Relaxed surfaces of HfTiNbC3 (Imm2)

Miller indices refer to the conventional cell with roughly a = 3.2 Å, b = 4.5 Å, c = 9.5 Å. A slab's termination, or an adsorbate's site, needn't be the most stable one. Unless it was free, the lattice is the bulk crystal's, which may come from another functional.

A (010) slab (15 C, 5 Hf, 5 Nb and 5 Ti atoms), relaxed in r2SCAN:
30
Lattice="3.1732 0 0 0 9.5171 0 0 0 23.9797" pbc="T T F"
C 1.587 1.63 7.494
C 1.587 4.767 7.501
C 1.587 7.856 7.511
Hf 0 9.506 7.541
Nb 0 3.188 7.663
Ti 0 6.333 7.653
C 0 0.03 9.702
C 0 3.123 9.716
C 0 6.372 9.733
Ti 1.587 1.55 9.784
Hf 1.587 4.785 9.796
Nb 1.587 7.935 9.787
Hf 0 0.009 11.99
C 1.587 1.611 11.99
Nb 0 3.161 11.99
C 1.587 4.781 11.99
Ti 0 6.351 11.99
C 1.587 7.884 11.99
Ti 1.587 1.55 14.196
Hf 1.587 4.785 14.183
C 0 6.372 14.246
Nb 1.587 7.935 14.193
C 0 0.03 14.278
C 0 3.123 14.263
Nb 0 3.188 16.317
Ti 0 6.333 16.327
Hf 0 9.506 16.439
C 1.587 1.63 16.486
C 1.587 4.767 16.479
C 1.587 7.856 16.468

A (103) slab (15 C, 5 Hf, 5 Nb and 5 Ti atoms), relaxed in r2SCAN with the first 6 atoms held:
30
Lattice="4.4899 0 0 -2.2449 6.7304 0 0 0 24.0346" pbc="T T F"
Nb 0 2.246 12.013
C 2.245 2.28 12.048
C 0 4.463 11.987
Ti 2.245 4.49 12.014
Hf 0 6.724 12.005
C 2.245 6.715 11.995
C 2.245 2.199 7.508
C 0 4.48 7.507
C 0 0.042 7.553
Hf 2.245 4.487 7.565
Nb 2.245 0.022 7.668
Ti 0 2.207 7.679
C 0 2.23 9.736
C 0 6.71 9.717
Hf 2.245 2.257 9.808
Nb 0 4.473 9.81
C 2.245 4.52 9.766
Ti 2.245 6.724 9.819
Nb 0 0.032 14.21
Ti 2.245 2.231 14.221
Hf 0 4.465 14.205
C 2.245 0.042 14.297
C 0 2.216 14.276
C 2.245 4.464 14.289
Ti 0 6.723 16.348
Nb 2.245 4.508 16.354
Hf 0 2.228 16.456
C 2.245 2.219 16.506
C 0 4.536 16.52
C 2.245 6.695 16.473

A (010) slab (12 C, 4 Hf, 4 Nb and 4 Ti atoms), relaxed in r2SCAN:
24
Lattice="3.1732 0 0 0 9.5171 0 0 0 21.7348" pbc="T T F"
C 1.587 1.633 7.472
C 1.587 4.77 7.489
C 1.587 7.853 7.5
Hf 0 9.505 7.523
Nb 0 3.195 7.649
Ti 0 6.33 7.646
C 0 0.025 9.69
C 0 3.125 9.714
C 0 6.374 9.749
Ti 1.587 1.563 9.752
Hf 1.587 4.781 9.795
Nb 1.587 7.929 9.763
Hf 0 0.023 11.939
C 1.587 1.615 11.986
Nb 0 3.171 11.972
C 1.587 4.784 12.045
Ti 0 6.322 11.982
C 1.587 7.883 12.021
Ti 1.587 1.571 14.088
Nb 1.587 7.953 14.086
C 0 0.012 14.245
C 0 3.095 14.235
Hf 1.587 4.746 14.212
C 0 6.391 14.263

A (010) slab with H added as an adsorbate (24 C, 1 H, 8 Hf, 8 Nb and 8 Ti atoms), relaxed in r2SCAN with the first 24 atoms held:
49
Lattice="6.3463 0 0 0 9.5171 0 0 0 21.7348" pbc="T T F"
C 1.587 1.633 6.222
C 4.76 1.633 6.222
C 1.587 4.77 6.239
C 4.76 4.77 6.239
C 1.587 7.853 6.25
C 4.76 7.853 6.25
Hf 0 9.505 6.273
Hf 3.173 9.505 6.273
Nb 0 3.195 6.399
Nb 3.173 3.195 6.399
Ti 0 6.33 6.396
Ti 3.173 6.33 6.396
C 0 0.025 8.44
C 3.173 0.025 8.44
Ti 1.587 1.563 8.502
Ti 4.76 1.563 8.502
C 0 3.125 8.464
C 3.173 3.125 8.464
Hf 1.587 4.781 8.545
Hf 4.76 4.781 8.545
C 0 6.374 8.499
C 3.173 6.374 8.499
Nb 1.587 7.929 8.513
Nb 4.76 7.929 8.513
Hf 0 0.022 10.71
Hf 3.173 0.021 10.686
C 1.585 1.611 10.744
C 4.762 1.611 10.744
Nb 0 3.175 10.716
Nb 3.173 3.183 10.695
Ti 0 6.311 10.728
Ti 3.173 6.315 10.716
C 1.586 4.782 10.795
C 4.761 4.782 10.795
C 1.584 7.881 10.78
C 4.762 7.881 10.78
Ti 1.626 1.601 12.815
Ti 4.72 1.601 12.815
Nb 1.621 7.903 12.82
Nb 4.725 7.903 12.82
C 0 3.103 12.98
C 3.173 3.083 12.994
Hf 1.583 4.736 12.956
Hf 4.763 4.736 12.956
C 0 6.375 13.013
C 3.173 6.382 13.029
C 3.173 9.516 12.988
C 0 0.02 13.06
H 0 0.353 14.126

A (010) slab with OH added as an adsorbate (24 C, 1 H, 8 Hf, 8 Nb, 1 O and 8 Ti atoms), relaxed in r2SCAN with the first 24 atoms held:
50
Lattice="6.3463 0 0 0 9.5171 0 0 0 21.7348" pbc="T T F"
C 1.587 1.633 6.222
C 4.76 1.633 6.222
C 1.587 4.77 6.239
C 4.76 4.77 6.239
C 1.587 7.853 6.25
C 4.76 7.853 6.25
Hf 0 9.505 6.273
Hf 3.173 9.505 6.273
Nb 0 3.195 6.399
Nb 3.173 3.195 6.399
Ti 0 6.33 6.396
Ti 3.173 6.33 6.396
C 0 0.025 8.44
C 3.173 0.025 8.44
Ti 1.587 1.563 8.502
Ti 4.76 1.563 8.502
C 0 3.125 8.464
C 3.173 3.125 8.464
Hf 1.587 4.781 8.545
Hf 4.76 4.781 8.545
C 0 6.374 8.499
C 3.173 6.374 8.499
Nb 1.587 7.929 8.513
Nb 4.76 7.929 8.513
Hf 0.002 0.021 10.685
Hf 3.172 0.021 10.685
C 1.587 1.618 10.742
C 4.76 1.619 10.727
Nb 0.021 3.192 10.759
Nb 3.152 3.192 10.759
C 1.587 4.775 10.787
C 4.76 4.783 10.804
Ti 0.021 6.303 10.756
Ti 3.152 6.303 10.757
C 1.587 7.878 10.766
C 4.76 7.882 10.758
Ti 1.587 1.554 12.839
Ti 4.76 1.57 12.835
Nb 4.759 7.943 12.827
Nb 1.587 7.952 12.83
C 0.002 0.007 12.987
C 3.171 0.007 12.987
C 3.19 3.077 12.961
C 6.33 3.077 12.962
Hf 4.76 4.746 12.964
C 3.183 6.402 12.991
C 6.337 6.402 12.991
Hf 1.587 4.737 13.311
O 1.588 4.742 15.258
H 1.598 5.188 16.099

A (010) slab with OH added as an adsorbate (24 C, 1 H, 8 Hf, 8 Nb, 1 O and 8 Ti atoms), relaxed in r2SCAN with the first 24 atoms held:
50
Lattice="6.3463 0 0 0 9.5171 0 0 0 21.7348" pbc="T T F"
C 1.587 1.633 6.222
C 4.76 1.633 6.222
C 1.587 4.77 6.239
C 4.76 4.77 6.239
C 1.587 7.853 6.25
C 4.76 7.853 6.25
Hf 0 9.505 6.273
Hf 3.173 9.505 6.273
Nb 0 3.195 6.399
Nb 3.173 3.195 6.399
Ti 0 6.33 6.396
Ti 3.173 6.33 6.396
C 0 0.025 8.44
C 3.173 0.025 8.44
Ti 1.587 1.563 8.502
Ti 4.76 1.563 8.502
C 0 3.125 8.464
C 3.173 3.125 8.464
Hf 1.587 4.781 8.545
Hf 4.76 4.781 8.545
C 0 6.374 8.499
C 3.173 6.374 8.499
Nb 1.587 7.929 8.513
Nb 4.76 7.929 8.513
Hf 0 0.02 10.664
Hf 3.173 0.025 10.683
C 1.591 1.617 10.722
C 4.756 1.617 10.722
Ti 3.173 6.311 10.749
Nb 0 3.193 10.774
Nb 3.173 3.196 10.756
C 1.587 4.782 10.827
C 4.76 4.782 10.827
Ti 0 6.307 10.764
C 1.593 7.888 10.753
C 4.753 7.888 10.753
Ti 1.579 1.553 12.815
Ti 4.767 1.553 12.815
Nb 1.581 7.962 12.815
Nb 4.766 7.962 12.815
C 0 2.962 12.873
C 0 6.491 12.871
C 0 0.004 12.978
C 3.173 0.011 12.972
C 3.174 3.126 13.008
C 3.173 6.368 13.04
Hf 1.552 4.755 13.109
Hf 4.796 4.755 13.11
O 0.002 4.748 14.752
H 0.003 3.893 15.2
